Relaxed structures: Ir(111) on Cu2O(111) (cuprite structure)

The metal film is strained to fit the substrate, and the learned potential PET-MAD placed it. DFT then relaxed the substrate's upper half and the film's two nearest planes, with the rest of the film rigid.

The substrate's slab alone (48 Cu and 24 O atoms), relaxed in r2SCAN+rVV10:
72
Lattice="8.9708 5.1793 0 -8.9708 5.1793 0 0 0 28.1701" pbc="T T F"
O -8.527 5.028 5.5
O -2.547 5.028 5.5
O 3.434 5.028 5.5
Cu -2.562 3.344 6.139
Cu 3.418 3.344 6.139
Cu 0.428 8.524 6.139
Cu -4.051 5.77 6.181
Cu 1.93 5.77 6.181
Cu 7.91 5.77 6.181
Cu -7.151 5.974 6.198
Cu -1.171 5.974 6.198
Cu 4.81 5.974 6.198
Cu -4.913 3.242 6.388
Cu 1.068 3.242 6.388
Cu -1.922 8.421 6.388
O -2.555 1.579 6.677
O -5.546 6.758 6.677
O 0.435 6.758 6.677
O -0.022 3.451 7.92
O 5.958 3.451 7.92
O 2.968 8.63 7.92
Cu -2.826 1.663 8.526
Cu -5.816 6.842 8.526
Cu 0.164 6.842 8.526
Cu 0.027 1.746 8.591
Cu -7.46 4.321 8.583
Cu -1.48 4.321 8.583
Cu 4.501 4.321 8.583
Cu -2.964 6.925 8.591
Cu 3.017 6.925 8.591
Cu -4.535 4.311 8.654
Cu 1.445 4.311 8.654
Cu 7.426 4.311 8.654
O 0 0 9.154
O -2.99 5.179 9.154
O 2.99 5.179 9.154
O -3.045 1.802 10.331
O -5.998 6.873 10.337
O -0.105 6.889 10.327
Cu -4.604 2.662 10.819
Cu -1.481 2.659 10.82
Cu -1.599 7.838 10.844
Cu 1.462 2.56 10.924
Cu 4.471 2.621 10.885
Cu -6.024 5.136 10.941
Cu -0.051 5.154 10.936
Cu 5.933 5.24 10.919
Cu 1.418 7.722 10.944
Cu -3.012 4.951 11.007
Cu 2.996 4.999 11.002
Cu -0.053 10.164 11.002
O 0.009 3.452 11.605
O 5.916 3.538 11.579
O 2.874 8.615 11.616
O -3.032 4.565 12.849
O 3.002 4.705 12.848
O -0.101 9.854 12.847
Cu -2.95 7.462 13.005
Cu -0.385 2.308 13.051
Cu 3.302 7.503 13.074
Cu 3.044 2.903 13.274
Cu -1.536 5.534 13.335
Cu -4.519 5.574 13.295
Cu -7.562 5.677 13.259
Cu 1.487 5.693 13.267
Cu -0.191 8.055 13.291
Cu -3.029 2.788 13.415
Cu 4.511 5.539 13.474
Cu 7.374 5.526 13.473
O -6.018 6.389 13.888
O -0.057 6.374 13.93
O 5.946 6.33 14.209

The substrate's slab alone (48 Cu and 24 O atoms), relaxed in r2SCAN+rVV10:
72
Lattice="8.9708 5.1793 0 -8.9708 5.1793 0 0 0 28.1701" pbc="T T F"
O -8.527 5.028 5.5
O -2.547 5.028 5.5
O 3.434 5.028 5.5
Cu -2.562 3.344 6.139
Cu 3.418 3.344 6.139
Cu 0.428 8.524 6.139
Cu -4.051 5.77 6.181
Cu 1.93 5.77 6.181
Cu 7.91 5.77 6.181
Cu -7.151 5.974 6.198
Cu -1.171 5.974 6.198
Cu 4.81 5.974 6.198
Cu -4.913 3.242 6.388
Cu 1.068 3.242 6.388
Cu -1.922 8.421 6.388
O -2.555 1.579 6.677
O -5.546 6.758 6.677
O 0.435 6.758 6.677
O -0.022 3.451 7.92
O 5.958 3.451 7.92
O 2.968 8.63 7.92
Cu -2.826 1.663 8.526
Cu -5.816 6.842 8.526
Cu 0.164 6.842 8.526
Cu 0.027 1.746 8.591
Cu -7.46 4.321 8.583
Cu -1.48 4.321 8.583
Cu 4.501 4.321 8.583
Cu -2.964 6.925 8.591
Cu 3.017 6.925 8.591
Cu -4.535 4.311 8.654
Cu 1.445 4.311 8.654
Cu 7.426 4.311 8.654
O 0 0 9.154
O -2.99 5.179 9.154
O 2.99 5.179 9.154
O -3.019 1.743 10.332
O 2.962 1.743 10.332
O -0.029 6.922 10.332
Cu -1.463 2.598 10.844
Cu -4.454 7.777 10.844
Cu 1.527 7.777 10.844
Cu 1.454 2.595 10.928
Cu -6.028 5.176 10.917
Cu -0.048 5.176 10.917
Cu 5.933 5.176 10.917
Cu -1.536 7.774 10.928
Cu 4.445 7.774 10.928
Cu -3.168 5.231 11.001
Cu 2.813 5.231 11.001
Cu 8.793 5.231 11.001
O -5.983 3.466 11.591
O -0.003 3.466 11.591
O 5.978 3.466 11.591
O -3.442 5.297 12.847
O 2.539 5.297 12.847
O 8.52 5.297 12.847
Cu -1.085 3.625 13.129
Cu 4.895 3.625 13.129
Cu 1.905 8.804 13.129
Cu 1.152 0.904 13.317
Cu -1.838 6.083 13.317
Cu 4.142 6.083 13.317
Cu -4.936 6.286 13.333
Cu 1.045 6.286 13.333
Cu 7.025 6.286 13.333
Cu -3.434 3.526 13.378
Cu 2.547 3.526 13.378
Cu -0.443 8.706 13.378
O 2.531 1.84 14.016
O -0.459 7.02 14.016
O 5.521 7.02 14.016

The strained film alone (64 Ir atoms), relaxed in r2SCAN+rVV10:
64
Lattice="8.9708 5.1793 0 -8.9708 5.1793 0 0 0 28.1701" pbc="T T F"
Ir 0.968 1.593 16.256
Ir -1.275 2.888 16.256
Ir 3.21 2.888 16.256
Ir -3.518 4.183 16.256
Ir 0.968 4.183 16.256
Ir 5.453 4.183 16.256
Ir -5.76 5.478 16.256
Ir -1.275 5.478 16.256
Ir 3.21 5.478 16.256
Ir 7.696 5.478 16.256
Ir -3.518 6.772 16.256
Ir 0.968 6.772 16.256
Ir 5.453 6.773 16.256
Ir -1.275 8.067 16.256
Ir 3.21 8.067 16.256
Ir 0.968 9.362 16.256
Ir -0.528 1.593 18.49
Ir -2.771 2.888 18.49
Ir 1.714 2.888 18.49
Ir -5.014 4.182 18.49
Ir -0.528 4.182 18.49
Ir 3.957 4.182 18.49
Ir -7.256 5.477 18.49
Ir -2.771 5.477 18.49
Ir 1.714 5.477 18.49
Ir 6.2 5.477 18.49
Ir -5.014 6.772 18.49
Ir -0.528 6.772 18.49
Ir 3.957 6.772 18.49
Ir -2.771 8.067 18.49
Ir 1.714 8.067 18.49
Ir -0.528 9.362 18.49
Ir 0.219 0.298 20.744
Ir -2.023 1.593 20.744
Ir 2.462 1.593 20.744
Ir -4.266 2.888 20.744
Ir 0.219 2.888 20.744
Ir 4.705 2.888 20.744
Ir -6.509 4.182 20.744
Ir -2.023 4.182 20.744
Ir 2.462 4.182 20.744
Ir 6.947 4.182 20.744
Ir -4.266 5.477 20.744
Ir 0.219 5.477 20.744
Ir 4.705 5.477 20.744
Ir -2.023 6.772 20.744
Ir 2.462 6.772 20.744
Ir 0.219 8.067 20.744
Ir 0.967 1.593 22.957
Ir -1.276 2.887 22.957
Ir 3.21 2.887 22.957
Ir -3.518 4.182 22.957
Ir 0.967 4.182 22.957
Ir 5.452 4.182 22.957
Ir -5.761 5.477 22.957
Ir -1.276 5.477 22.957
Ir 3.21 5.477 22.957
Ir 7.695 5.477 22.957
Ir -3.519 6.772 22.957
Ir 0.967 6.772 22.957
Ir 5.452 6.772 22.957
Ir -1.276 8.067 22.957
Ir 3.21 8.067 22.957
Ir 0.967 9.361 22.957
